Relaxed point defects in Nb2N4Be3 (P63/mmc)

Each is one defect in a periodic cell, named by the atoms that it adds and removes. Nearby atoms may have rearranged, and its site needn't be the most stable one. Unless it was free, the lattice is the bulk crystal's, which may come from another functional.

Be in place of one N atom (Be37N47Nb24, charge -2, atomic moments summing to 0.9 μB), loosely relaxed in r2SCAN:
108
Lattice="8.8408 5.1042 0 0 10.2084 0 0 0 10.2628" pbc="T T T"
Be 1.617 0.968 0.529
Be 7.227 6.076 0.527
Be 2.949 3.291 0.577
Be 1.377 5.991 0.564
Be 4.486 6.002 0.571
Be 0.001 8.423 0.558
Be 5.894 8.394 0.576
Be 4.355 11.106 0.568
Be 7.463 11.095 0.566
Be 0.001 2.043 1.082
N 1.538 4.29 1.119
N 4.373 4.289 1.123
N 7.417 4.295 1.101
N 2.933 6.748 1.112
N 1.426 9.396 1.103
N 4.47 9.393 1.12
N 7.305 9.395 1.121
N 5.907 11.851 1.114
N 8.839 11.91 1.146
N 5.827 6.815 1.166
N 3.014 11.919 1.165
Nb -0.001 0.046 2.517
Nb 1.495 2.595 2.632
Nb 0.003 5.052 2.583
Nb 2.946 5.115 2.574
Nb 5.906 5.075 2.567
Nb 1.502 7.68 2.561
Nb 4.362 7.685 2.58
Nb 7.351 7.697 2.63
Nb 2.945 10.181 2.568
Nb 5.891 10.218 2.576
Nb 4.478 12.784 2.58
Nb 7.337 12.789 2.561
N 0.002 1.649 4.028
N 4.376 4.286 4.022
N 7.425 4.287 4.011
N 0 6.816 3.98
N 2.936 6.753 4.023
N 5.855 6.782 4.016
N 1.421 9.389 4.008
N 4.469 9.391 4.023
N 2.985 11.886 4.019
N 5.906 11.856 4.023
N 1.528 4.33 4.054
N 7.317 9.434 4.052
Be 0.001 8.434 4.54
Be 2.944 3.295 4.569
Be 1.375 6.009 4.581
Be 4.502 5.988 4.577
Be 7.286 5.992 4.561
Be 5.9 8.396 4.569
Be 1.554 11.096 4.56
Be 4.338 11.096 4.581
Be 7.465 11.113 4.578
Be 0.001 1.805 5.674
Be 1.384 4.208 5.696
Be 4.508 4.186 5.685
Be 2.947 6.9 5.69
Be 1.579 9.286 5.667
Be 4.34 9.29 5.687
Be 7.459 9.311 5.694
Be 5.896 12.003 5.691
Be 7.268 14.392 5.669
N 7.413 5.911 6.243
N 0.001 8.545 6.238
N 1.428 11.014 6.243
N 0.001 3.396 6.289
N 2.949 3.454 6.259
N 1.521 5.928 6.271
N 4.355 5.912 6.26
N 2.956 8.491 6.283
N 5.893 8.557 6.257
N 4.486 11.019 6.262
N 7.32 11.031 6.27
N 5.889 13.596 6.283
Nb 1.513 2.513 7.687
Nb 0 5.134 7.704
Nb 2.945 5.092 7.705
Nb 5.884 5.13 7.677
Nb 1.435 7.626 7.696
Nb 4.464 7.617 7.7
Nb 7.328 7.619 7.687
Nb 0.002 10.18 7.663
Nb 2.955 10.231 7.677
Nb 5.9 10.193 7.706
Nb 4.381 12.727 7.699
Nb 7.407 12.726 7.697
N 0.002 3.35 9.122
N 2.945 3.444 9.145
N 1.519 5.915 9.139
N 4.366 5.911 9.142
N 7.381 5.883 9.084
N 2.954 8.497 9.104
N 5.901 8.546 9.146
N 0.002 8.561 9.129
N 1.463 10.984 9.087
N 4.477 11.016 9.141
N 7.324 11.017 9.142
N 5.892 13.602 9.104
Be 0.001 1.618 9.516
Be 1.38 4.162 9.721
Be 4.515 4.196 9.716
Be 7.264 4.209 9.71
Be 2.939 6.904 9.71
Be 1.582 9.312 9.712
Be 4.33 9.3 9.714
Be 7.465 9.266 9.724
Be 5.905 12.008 9.709

Nb in place of one Be atom (Be35N48Nb25, charge +1, atomic moments summing to 1.8 μB), loosely relaxed in r2SCAN:
108
Lattice="8.8408 5.1042 0 0 10.2084 0 0 0 10.2628" pbc="T T T"
Nb 2.943 4.411 0.025
Be 4.722 6.026 0.432
Be 1.201 6.059 0.433
Be 1.635 0.984 0.499
Be 0.06 3.474 0.531
Be 5.831 3.475 0.531
Be 7.27 6.049 0.524
Be 0.025 8.432 0.542
Be 5.868 8.433 0.54
Be 4.254 11.19 0.498
Be 7.472 11.151 0.521
N 0.005 1.762 1.053
N 7.36 4.288 1.064
N 2.934 6.681 1.119
N 1.407 9.413 1.108
N 4.486 9.418 1.104
N 7.375 9.389 1.061
N 5.887 11.973 1.056
N 2.945 1.708 1.189
N 1.308 4.343 1.24
N 4.59 4.352 1.236
N 5.933 6.853 1.163
N 8.801 11.956 1.162
Nb 0.003 0.039 2.549
Nb 2.948 10.184 2.544
Nb 5.899 10.248 2.547
Nb 1.46 2.597 2.587
Nb 4.432 2.601 2.582
Nb 5.925 5.139 2.641
Nb 1.507 7.694 2.559
Nb 4.382 7.697 2.556
Nb 7.401 7.706 2.599
Nb 8.814 10.24 2.64
Nb 7.334 12.81 2.599
Nb 2.943 5.119 2.66
N 0.002 1.664 4.003
N 2.947 1.703 3.962
N 1.503 4.309 4.033
N 4.391 4.31 4.028
N 7.439 4.317 4.012
N 2.947 6.785 4.016
N 5.905 6.849 3.989
N 1.419 9.407 3.975
N 4.48 9.409 3.974
N 7.298 9.418 4.011
N 5.891 11.872 3.999
N 8.828 11.954 3.991
Be 1.561 0.912 4.56
Be 2.946 3.289 4.589
Be 7.283 6.035 4.604
Be 1.366 6.053 4.604
Be 4.523 6.054 4.6
Be -0.001 8.445 4.569
Be 5.889 8.445 4.569
Be 4.332 11.122 4.557
Be 7.449 11.136 4.6
Be -0.001 1.818 5.68
Be 1.361 4.212 5.683
Be 4.533 4.214 5.68
Be 7.278 4.221 5.696
Be 2.948 6.938 5.686
Be 1.567 9.318 5.662
Be 4.326 9.321 5.663
Be 7.457 9.324 5.694
Be 5.894 12.026 5.677
N 1.409 0.82 6.214
N 2.945 3.447 6.2
N 1.516 5.948 6.247
N 4.374 5.948 6.242
N 0.011 8.575 6.229
N 5.881 8.574 6.23
N 4.48 11.028 6.211
N 7.33 11.025 6.247
N 7.399 5.92 6.251
N 2.947 8.532 6.254
N 8.811 8.513 6.279
N 5.922 13.618 6.277
Nb 1.476 2.526 7.639
Nb 2.951 5.081 7.613
Nb 4.419 12.733 7.636
Nb 0.03 5.13 7.724
Nb 5.858 5.127 7.724
Nb 7.294 7.622 7.682
Nb 1.457 7.658 7.67
Nb 4.439 7.653 7.669
Nb 0.001 10.202 7.653
Nb 5.891 10.207 7.651
Nb 2.944 10.273 7.656
Nb 7.436 12.726 7.681
N 2.947 3.261 8.769
N 1.424 0.827 9.11
N 7.411 5.915 9.127
N 1.564 5.976 9.097
N 4.327 5.977 9.108
N 8.75 8.465 9.131
N 0.035 8.574 9.131
N 2.949 8.553 9.09
N 5.858 8.576 9.13
N 4.469 11.038 9.109
N 7.322 11.021 9.127
N 5.984 13.57 9.132
Be 8.84 6.803 9.563
Be 7.329 9.355 9.571
Be 5.893 11.908 9.565
Be 7.405 14.461 9.571
Be 2.956 7 9.716
Be 1.569 9.339 9.681
Be 4.328 9.342 9.678

Nb in place of one Be atom (Be35N48Nb25, charge +3), loosely relaxed in r2SCAN:
108
Lattice="8.8408 5.1042 0 0 10.2084 0 0 0 10.2628" pbc="T T T"
Be 1.174 6.076 0.45
Be 4.725 6.066 0.445
Be 1.633 0.972 0.5
Be 0.054 3.47 0.533
Be 5.838 3.47 0.532
Be 7.267 6.051 0.519
Be 0.023 8.439 0.544
Be 5.871 8.438 0.543
Be 4.259 11.178 0.5
Be 7.469 11.153 0.519
N 0.009 1.765 1.057
N 7.349 4.288 1.064
N 2.943 6.716 1.138
N 1.403 9.417 1.113
N 4.489 9.419 1.109
N 7.383 9.391 1.064
N 5.883 11.975 1.058
N 1.353 4.368 1.207
N 4.535 4.369 1.205
N 5.937 6.859 1.165
N 2.945 11.904 1.188
N 8.793 11.965 1.165
Nb 8.836 5.147 2.547
Nb 2.951 10.183 2.544
Nb 5.892 10.252 2.548
Nb 1.482 2.592 2.575
Nb 4.412 2.594 2.573
Nb 5.921 5.139 2.628
Nb 1.507 7.703 2.561
Nb 4.384 7.706 2.558
Nb 7.401 7.709 2.596
Nb 8.816 10.245 2.63
Nb 7.334 12.815 2.596
Nb 2.942 5.137 2.664
N 0.004 1.67 3.996
N 2.947 1.71 3.957
N 1.505 4.314 4.022
N 4.39 4.314 4.018
N 7.431 4.32 4.006
N 2.946 6.787 4.011
N 5.903 6.849 3.982
N 1.415 9.411 3.974
N 4.481 9.412 3.974
N 7.304 9.423 4.006
N 5.89 11.879 3.994
N 8.831 11.954 3.984
Be 1.559 0.912 4.561
Be 2.946 3.296 4.589
Be 7.277 6.034 4.603
Be 1.359 6.055 4.608
Be 4.531 6.055 4.604
Be 0.001 8.444 4.572
Be 5.891 8.443 4.571
Be 4.332 11.12 4.561
Be 7.456 11.138 4.603
Be 1.354 4.205 5.671
Be 4.543 4.206 5.668
Be 7.276 4.221 5.693
Be 2.948 6.946 5.677
Be 8.838 6.922 5.674
Be 1.569 9.315 5.662
Be 4.326 9.315 5.663
Be 7.461 9.323 5.691
Be 5.898 12.027 5.671
N 1.411 0.821 6.219
N 2.947 3.448 6.204
N 4.384 5.945 6.248
N 0.012 8.569 6.236
N 5.88 8.568 6.235
N 4.48 11.027 6.218
N 1.506 5.946 6.253
N 7.402 5.918 6.256
N 2.947 8.523 6.266
N 8.817 8.512 6.286
N 7.331 11.022 6.255
N 5.919 13.617 6.283
Nb 1.472 2.52 7.643
Nb 2.947 5.096 7.585
Nb 4.431 12.722 7.637
Nb 0.027 5.117 7.731
Nb 5.867 5.118 7.73
Nb 7.297 7.62 7.681
Nb 1.453 7.654 7.684
Nb 4.439 7.65 7.68
Nb 0.007 10.194 7.652
Nb 5.892 10.196 7.65
Nb 2.943 10.266 7.661
Nb 7.435 12.72 7.682
N 2.954 3.254 8.812
N 1.422 0.823 9.105
N 1.603 5.93 9.128
N 4.293 5.929 9.127
N 7.414 5.912 9.12
N 8.753 8.46 9.13
N 0.037 8.569 9.127
N 2.948 8.551 9.09
N 5.858 8.57 9.125
N 4.471 11.032 9.103
N 7.322 11.016 9.121
N 5.984 13.564 9.13
Be 0.001 1.693 9.566
Be 7.328 9.353 9.573
Be 5.893 11.901 9.568
Be 7.406 14.458 9.57
Be 2.948 7.028 9.743
Be 1.567 9.34 9.684
Be 4.328 9.341 9.681
Nb 2.942 4.423 10.227

Nb in place of one Be atom (Be35N48Nb25, charge -1), loosely relaxed in r2SCAN:
108
Lattice="8.8408 5.1042 0 0 10.2084 0 0 0 10.2628" pbc="T T T"
Nb 2.946 2.923 0.647
Be 1.364 6.049 0.559
Be 4.531 6.046 0.561
Be 7.29 6.018 0.56
Be 5.915 8.391 0.558
Be 1.432 10.941 0.588
Be 4.459 10.939 0.586
Be 7.442 11.124 0.563
Be 8.817 13.496 0.557
N 2.946 11.281 0.946
N 7.414 4.288 1.124
N 1.452 4.391 1.132
N 4.442 4.395 1.13
N 8.829 6.747 1.13
N 2.946 6.769 1.119
N 1.347 9.293 1.116
N 4.546 9.294 1.112
N 7.321 9.393 1.132
N 5.902 11.848 1.13
N 5.915 6.813 1.162
N 8.818 11.918 1.16
Nb 1.346 2.66 2.63
Nb 4.544 2.657 2.627
Nb 5.921 5.089 2.576
Nb 2.948 5.157 2.572
Nb 1.499 7.677 2.579
Nb 4.395 7.68 2.58
Nb 7.399 7.683 2.587
Nb 2.948 10.096 2.592
Nb 5.894 10.198 2.585
Nb 8.82 10.194 2.573
Nb 7.331 12.789 2.586
Nb 8.835 15.307 2.584
N 2.946 1.719 3.957
N 1.522 4.331 4.019
N 4.378 4.327 4.018
N 8.799 6.703 4.05
N 2.948 6.774 4.02
N 5.899 6.812 3.996
N 1.401 9.366 4.033
N 4.495 9.369 4.035
N 7.32 9.384 4.018
N 5.936 11.806 4.05
N 8.833 11.917 3.994
N 7.418 14.49 4.023
Be 1.564 0.908 4.557
Be 2.946 3.303 4.571
Be 1.378 6.027 4.577
Be 4.515 6.024 4.575
Be 7.284 6.012 4.591
Be 0.006 8.41 4.583
Be 5.883 8.407 4.585
Be 4.327 11.118 4.559
Be 7.447 11.116 4.588
Be 1.376 4.223 5.677
Be 4.523 4.221 5.674
Be 8.837 6.904 5.69
Be 2.948 6.952 5.674
Be 1.566 9.323 5.689
Be 4.329 9.325 5.692
Be 7.46 9.299 5.682
Be 5.899 12.008 5.69
Be 7.277 14.407 5.686
N 1.421 0.821 6.245
N 2.946 3.486 6.219
N 1.516 5.959 6.24
N 4.376 5.958 6.238
N 4.469 11.03 6.246
N 5.899 3.41 6.269
N 7.407 5.927 6.265
N 2.947 8.527 6.29
N 8.839 8.515 6.27
N 5.905 8.568 6.258
N 7.326 11.031 6.263
N 8.831 13.673 6.259
Nb 2.949 5.149 7.642
Nb 1.501 2.546 7.653
Nb 4.393 2.55 7.652
Nb 8.836 5.107 7.691
Nb 5.894 5.162 7.683
Nb 4.464 7.649 7.688
Nb 7.334 7.643 7.696
Nb 1.432 7.65 7.689
Nb 5.902 10.212 7.69
Nb 2.943 10.266 7.696
Nb 8.836 10.266 7.683
Nb 7.399 12.746 7.695
N 2.949 3.525 8.939
N 1.382 0.816 9.112
N 0.009 3.42 9.102
N 5.887 3.418 9.101
N 1.527 5.946 9.13
N 4.367 5.947 9.131
N 7.415 5.93 9.139
N 2.948 8.508 9.104
N 5.912 8.564 9.135
N 4.51 11.027 9.111
N 7.319 11.034 9.142
N 8.826 13.667 9.132
Be 0.023 1.831 9.711
Be 7.275 4.216 9.706
Be 1.342 4.282 9.68
Be 4.554 4.282 9.682
Be 2.949 6.909 9.701
Be 1.563 9.258 9.703
Be 4.333 9.259 9.701
Be 7.46 9.32 9.71
Be 5.869 12.038 9.71

Nb in place of one Be atom (Be35N48Nb25, charge +2, atomic moments summing to 0.9 μB), loosely relaxed in r2SCAN:
108
Lattice="8.8408 5.1042 0 0 10.2084 0 0 0 10.2628" pbc="T T T"
Be 4.802 6.005 0.407
Be 1.633 0.974 0.502
Be 0.054 3.478 0.528
Be 5.841 3.472 0.524
Be 1.176 6.102 0.45
Be 7.286 6.051 0.526
Be 0.02 8.443 0.548
Be 5.869 8.437 0.542
Be 4.255 11.179 0.499
Be 7.464 11.152 0.522
N 0.008 1.765 1.054
N 7.358 4.289 1.062
N 2.91 6.715 1.142
N 1.402 9.416 1.114
N 4.485 9.418 1.105
N 7.375 9.39 1.06
N 5.883 11.974 1.053
N 1.318 4.364 1.214
N 4.576 4.376 1.193
N 5.947 6.859 1.164
N 2.944 11.9 1.192
N 8.784 11.968 1.171
Nb 0.002 0.045 2.549
Nb 2.947 10.179 2.55
Nb 5.889 10.249 2.542
Nb 1.477 2.601 2.576
Nb 4.412 2.602 2.568
Nb 2.935 5.127 2.646
Nb 5.926 5.14 2.632
Nb 1.501 7.7 2.569
Nb 4.375 7.695 2.55
Nb 7.403 7.71 2.596
Nb 8.811 10.24 2.633
Nb 7.327 12.816 2.597
N 0.004 1.67 4
N 2.946 1.712 3.957
N 1.503 4.311 4.027
N 4.385 4.311 4.016
N 7.432 4.32 4.013
N 2.945 6.781 4.015
N 5.902 6.848 3.983
N 1.414 9.412 3.981
N 4.479 9.409 3.977
N 7.299 9.421 4.009
N 5.884 11.877 3.995
N 8.824 11.953 3.992
Be 1.56 0.913 4.562
Be 2.945 3.299 4.587
Be 7.277 6.035 4.605
Be 1.364 6.051 4.606
Be 4.519 6.052 4.597
Be 5.886 8.443 4.569
Be 4.331 11.123 4.558
Be 7.451 11.136 4.602
Be 8.839 13.546 4.575
Be 1.356 4.207 5.679
Be 4.539 4.209 5.671
Be 7.277 4.22 5.696
Be 2.946 6.935 5.685
Be 8.839 6.924 5.677
Be 1.568 9.314 5.665
Be 4.325 9.317 5.664
Be 7.458 9.322 5.693
Be 5.894 12.027 5.673
N 1.411 0.822 6.219
N 2.947 3.447 6.203
N 4.375 5.94 6.244
N 0.014 8.57 6.236
N 5.88 8.571 6.232
N 4.479 11.03 6.215
N 1.516 5.943 6.252
N 7.403 5.92 6.255
N 2.946 8.524 6.262
N 8.813 8.511 6.284
N 7.33 11.023 6.251
N 5.922 13.616 6.278
Nb 1.48 2.518 7.644
Nb 2.95 5.078 7.61
Nb 4.42 12.731 7.639
Nb 0.026 5.117 7.727
Nb 5.864 5.115 7.722
Nb 4.442 7.646 7.674
Nb 7.296 7.622 7.68
Nb 1.459 7.65 7.683
Nb 0.006 10.197 7.654
Nb 5.89 10.203 7.651
Nb 2.947 10.261 7.659
Nb 7.438 12.723 7.68
N 2.951 3.236 8.815
N 7.413 5.914 9.124
N 1.593 5.951 9.134
N 4.311 5.96 9.128
N 8.75 8.46 9.125
N 0.039 8.569 9.13
N 2.952 8.552 9.092
N 5.858 8.572 9.127
N 1.424 11.029 9.108
N 4.47 11.033 9.105
N 7.324 11.018 9.124
N 5.988 13.564 9.122
Be 0.002 1.698 9.564
Be 7.327 9.354 9.569
Be 5.892 11.903 9.564
Be 7.408 14.46 9.566
Be 1.569 9.338 9.687
Be 4.332 9.341 9.679
Be 2.972 7.027 9.752
Nb 2.935 4.454 10.234

Nb in place of one N atom (Be36N47Nb25, charge +2), loosely relaxed in r2SCAN:
108
Lattice="8.8408 5.1042 0 0 10.2084 0 0 0 10.2628" pbc="T T T"
Nb 8.837 8.509 0.196
Be 3.048 3.254 0.508
Be 7.19 5.94 0.508
Be 4.505 6.001 0.544
Be 1.398 6.117 0.509
Be 0.003 8.411 0.544
Be 5.794 8.358 0.511
Be 1.652 11.047 0.508
Be 4.339 11.107 0.544
Be 7.447 11.221 0.51
N 0.006 1.566 1.059
N 1.596 4.318 1.061
N 4.393 4.284 1.122
N 2.96 6.763 1.12
N 1.433 9.367 1.122
N 4.449 9.389 1.125
N 7.244 9.43 1.061
N 5.882 11.871 1.124
N 7.411 14.474 1.12
N 0.001 6.811 1.151
N 5.89 6.803 1.151
N 2.954 11.906 1.151
Nb 1.47 2.556 2.585
Nb 0.005 5.094 2.585
Nb 2.96 5.111 2.557
Nb 5.896 5.055 2.565
Nb 1.517 7.682 2.565
Nb 4.377 7.677 2.563
Nb 7.381 7.661 2.585
Nb 0.002 10.195 2.557
Nb 2.953 10.159 2.563
Nb 5.883 10.217 2.557
Nb 4.468 12.781 2.563
Nb 7.329 12.79 2.563
N 0.002 1.656 4.01
N 2.946 1.702 3.962
N 1.515 4.276 4.01
N 4.369 4.281 3.986
N 7.423 4.29 3.986
N 2.944 6.741 3.987
N 0.002 6.802 3.962
N 5.898 6.807 3.962
N 1.425 9.39 3.986
N 4.481 9.384 3.984
N 7.332 9.379 4.01
N 5.902 11.846 3.984
Be 1.559 0.916 4.596
Be 2.934 3.297 4.596
Be 1.374 5.997 4.598
Be 4.516 6.009 4.559
Be 7.282 6.022 4.598
Be 0.002 8.398 4.559
Be 5.911 8.4 4.595
Be 4.325 11.115 4.561
Be 7.47 11.099 4.595
Be 0.002 1.819 5.738
Be 1.373 4.194 5.739
Be 4.523 4.203 5.662
Be 2.955 6.915 5.664
Be 1.57 9.296 5.661
Be 4.326 9.303 5.662
Be 7.473 9.297 5.736
Be 5.894 12.021 5.662
Be 7.278 14.403 5.663
N 1.414 0.818 6.25
N 2.947 3.472 6.249
N 4.398 5.94 6.209
N 0.003 8.535 6.209
N 2.95 8.506 6.249
N 5.898 8.575 6.248
N 4.448 11.044 6.209
N 7.312 11.022 6.249
N 5.897 13.611 6.249
N 1.533 5.917 6.252
N 7.431 5.922 6.252
N 0.003 3.401 6.405
Nb 3.003 5.131 7.636
Nb 0.008 10.148 7.635
Nb 5.845 10.238 7.633
Nb 4.381 2.542 7.658
Nb 5.908 5.144 7.66
Nb 1.446 7.628 7.659
Nb 4.465 7.647 7.659
Nb 2.937 10.25 7.659
Nb 7.401 12.733 7.659
Nb 1.505 2.537 7.825
Nb 0.001 5.125 7.826
Nb 7.346 7.647 7.823
N 3.076 3.484 9.12
N 7.381 5.806 9.119
N 4.402 5.941 9.121
N 1.61 6.018 9.12
N 0.003 8.532 9.121
N 2.95 8.505 9.061
N 5.77 8.59 9.121
N 1.468 10.908 9.12
N 4.446 11.045 9.12
N 7.235 11.126 9.12
N 5.898 13.611 9.061
Be 0.004 1.344 9.514
Be 1.785 4.429 9.515
Be 7.053 9.54 9.517
Be 4.57 4.226 9.676
Be 3 6.944 9.674
Be 1.572 9.244 9.676
Be 4.276 9.331 9.675
Be 5.846 12.05 9.675
Be 7.275 14.348 9.673

Nb in place of one N atom (Be36N47Nb25, charge -2), loosely relaxed in r2SCAN:
108
Lattice="8.8408 5.1042 0 0 10.2084 0 0 0 10.2628" pbc="T T T"
Nb 0.057 3.376 0.194
Be 3.012 3.302 0.548
Be 7.222 5.955 0.522
Be 1.401 6.079 0.523
Be 5.847 8.376 0.532
Be 7.457 11.163 0.536
Be 4.508 6.007 0.573
Be 1.592 11.055 0.551
Be 4.302 11.127 0.571
Be 8.839 13.506 0.573
N 1.668 4.417 0.969
N 8.791 6.565 0.975
N 7.247 9.422 1.021
N 4.409 4.302 1.13
N 2.989 6.777 1.128
N 5.898 6.809 1.15
N 1.424 9.344 1.129
N 4.443 9.407 1.127
N 5.862 11.863 1.129
N 7.414 14.44 1.125
N 2.899 1.729 1.161
N -0.001 6.796 1.152
Nb 1.315 2.647 2.598
Nb 4.439 2.59 2.581
Nb 5.908 5.05 2.582
Nb 0.017 5.06 2.588
Nb 2.954 5.121 2.586
Nb 1.527 7.673 2.582
Nb 4.393 7.698 2.584
Nb 7.401 7.659 2.586
Nb 2.925 10.171 2.581
Nb 5.883 10.21 2.569
Nb 7.32 12.766 2.584
Nb 8.828 15.294 2.586
N 4.377 4.283 4.009
N 0.009 6.825 4.01
N 2.961 6.751 4.017
N 5.883 6.789 4.011
N 1.426 9.381 4.009
N 4.478 9.39 4.014
N 5.894 11.843 4.011
N 2.969 11.896 4.011
N 7.421 14.479 4.02
N 1.51 4.29 4.08
N 8.827 6.756 4.077
N 7.325 9.381 4.054
Be 1.559 0.956 4.588
Be 2.899 3.276 4.589
Be 1.358 5.981 4.607
Be 4.511 5.999 4.566
Be 7.289 6.041 4.608
Be 0.006 8.406 4.568
Be 5.929 8.398 4.601
Be 4.32 11.116 4.57
Be 7.481 11.085 4.598
Be 4.506 4.187 5.669
Be 2.95 6.916 5.673
Be 1.572 9.319 5.67
Be 4.336 9.307 5.678
Be 5.896 12.008 5.675
Be 7.274 14.405 5.676
Be 0 1.809 5.776
Be 1.383 4.202 5.777
Be 7.467 9.301 5.765
N 4.396 5.939 6.225
N 0.001 8.537 6.227
N 4.45 11.042 6.233
N 2.957 3.474 6.262
N 1.542 5.935 6.266
N 7.42 5.909 6.268
N 2.952 8.514 6.259
N 5.892 8.578 6.266
N 1.416 11.018 6.262
N 7.305 11.025 6.263
N 5.893 13.602 6.259
N 0 3.406 6.442
Nb 3.006 5.141 7.648
Nb 4.381 2.54 7.677
Nb 5.895 5.135 7.669
Nb 1.444 7.633 7.669
Nb 4.458 7.645 7.674
Nb 0.001 10.146 7.65
Nb 5.846 10.24 7.659
Nb 2.933 10.252 7.677
Nb 7.399 12.722 7.675
Nb 1.484 2.545 7.864
Nb 0.003 5.146 7.853
Nb 7.348 7.641 7.855
N 3.091 3.487 9.13
N 7.352 5.782 9.11
N 4.4 5.942 9.137
N 1.616 6.055 9.11
N 0.001 8.53 9.136
N 2.951 8.51 9.08
N 5.761 8.592 9.132
N 1.47 10.894 9.134
N 4.436 11.05 9.141
N 7.226 11.131 9.135
N 5.894 13.605 9.08
Be 7.085 9.52 9.549
Be 1.815 4.465 9.552
Be 8.826 6.412 9.552
Be 4.569 4.22 9.706
Be 2.997 6.953 9.703
Be 1.574 9.247 9.706
Be 4.284 9.332 9.706
Be 5.848 12.04 9.708
Be 7.266 14.345 9.702

Nb in place of one N atom (Be36N47Nb25, charge +3, atomic moments summing to 0.8 μB), loosely relaxed in r2SCAN:
108
Lattice="8.8408 5.1042 0 0 10.2084 0 0 0 10.2628" pbc="T T T"
Nb 8.829 8.514 0.209
Be 3.061 3.249 0.513
Be 7.173 5.928 0.512
Be 4.501 5.998 0.548
Be 1.4 6.138 0.511
Be 5.779 8.345 0.51
Be 0.004 8.417 0.548
Be 1.664 11.039 0.513
Be 4.344 11.105 0.548
Be 7.451 11.241 0.51
N 7.247 9.429 1.037
N 0.008 1.564 1.051
N 1.597 4.317 1.051
N 4.391 4.282 1.124
N 2.96 6.763 1.125
N 1.435 9.37 1.125
N 4.453 9.387 1.127
N 5.886 11.869 1.128
N 7.412 14.474 1.126
N 0.003 6.818 1.152
N 5.885 6.798 1.152
N 2.958 11.904 1.151
Nb 1.471 2.556 2.576
Nb 0.007 5.098 2.577
Nb 2.962 5.108 2.553
Nb 5.893 5.055 2.567
Nb 1.515 7.682 2.567
Nb 4.38 7.675 2.567
Nb 7.377 7.655 2.577
Nb 0.004 10.193 2.554
Nb 2.955 10.162 2.565
Nb 5.885 10.213 2.556
Nb 4.463 12.778 2.565
Nb 7.334 12.789 2.567
N 0.002 1.654 4.006
N 2.947 1.702 3.962
N 1.517 4.278 4.006
N 4.368 4.28 3.987
N 7.426 4.291 3.988
N 2.945 6.739 3.988
N 0.001 6.802 3.964
N 5.898 6.807 3.964
N 1.425 9.391 3.986
N 4.482 9.387 3.986
N 7.333 9.379 4.004
N 5.9 11.844 3.985
Be 1.562 0.913 4.593
Be 2.938 3.296 4.594
Be 1.376 6.002 4.596
Be 4.517 6.008 4.562
Be 7.278 6.018 4.596
Be 0.003 8.397 4.562
Be 5.911 8.401 4.596
Be 4.325 11.115 4.563
Be 7.469 11.099 4.595
Be 0.001 1.823 5.723
Be 1.37 4.194 5.723
Be 4.528 4.202 5.659
Be 2.961 6.919 5.66
Be 1.573 9.292 5.659
Be 4.32 9.303 5.661
Be 7.476 9.296 5.724
Be 5.891 12.026 5.66
Be 7.276 14.396 5.661
N 4.395 5.938 6.215
N 0.004 8.539 6.215
N 4.448 11.045 6.22
N 1.418 0.827 6.252
N 2.94 3.463 6.252
N 1.532 5.919 6.255
N 7.429 5.925 6.255
N 2.95 8.505 6.253
N 5.905 8.58 6.255
N 7.31 11.015 6.254
N 5.898 13.611 6.253
N 0.001 3.404 6.392
Nb 2.993 5.134 7.634
Nb 5.844 10.238 7.625
Nb 8.838 15.258 7.634
Nb 4.381 2.545 7.665
Nb 5.906 5.143 7.661
Nb 1.446 7.627 7.662
Nb 4.471 7.644 7.662
Nb 2.935 10.247 7.665
Nb 7.402 12.724 7.662
Nb 1.5 2.536 7.79
Nb 0.019 5.131 7.813
Nb 7.357 7.627 7.814
N 3.068 3.475 9.119
N 7.374 5.799 9.121
N 4.396 5.939 9.12
N 1.613 6.029 9.12
N 0.003 8.537 9.12
N 2.95 8.505 9.061
N 5.77 8.58 9.117
N 1.472 10.919 9.119
N 4.454 11.041 9.119
N 7.243 11.133 9.118
N 5.898 13.611 9.061
Be 1.803 4.447 9.525
Be 8.839 6.425 9.526
Be 7.012 9.565 9.525
Be 4.572 4.227 9.681
Be 3.004 6.95 9.683
Be 1.573 9.241 9.681
Be 4.271 9.328 9.681
Be 5.845 12.056 9.682
Be 7.272 14.342 9.682
